Relaxed crystal structures

CsTiBr3 (Cmcm), relaxed in r2SCAN+rVV10:
{"group": "Cmcm", "cell": {"a": 7.651, "b": 13.077, "c": 6.25}, "sites": [["Cs", "4c", 0, 0.3341, 0.25], ["Ti", "4a", 0, 0, 0], ["Br", "4c", 0, 0.8345, 0.25], ["Br", "8g", 0.2463, 0.0834, 0.25]]}

KVBr3 (Pnma), relaxed in r2SCAN+rVV10:
{"group": "Pnma", "cell": {"a": 6.348, "b": 7.303, "c": 12.268}, "sites": [["K", "4c", 0.2354, 0.25, 0.5915], ["V", "4c", 0.0929, 0.25, 0.25], ["Br", "4c", 0.3444, 0.25, 0.0805], ["Br", "8d", 0.3438, 0.4967, 0.3363]]}

RbTiBr3 (Cmcm), relaxed in r2SCAN+rVV10:
{"group": "Cmcm", "cell": {"a": 7.522, "b": 12.841, "c": 6.181}, "sites": [["Rb", "4c", 0, 0.334, 0.25], ["Ti", "4a", 0, 0, 0], ["Br", "4c", 0, 0.8313, 0.25], ["Br", "8g", 0.251, 0.0848, 0.25]]}
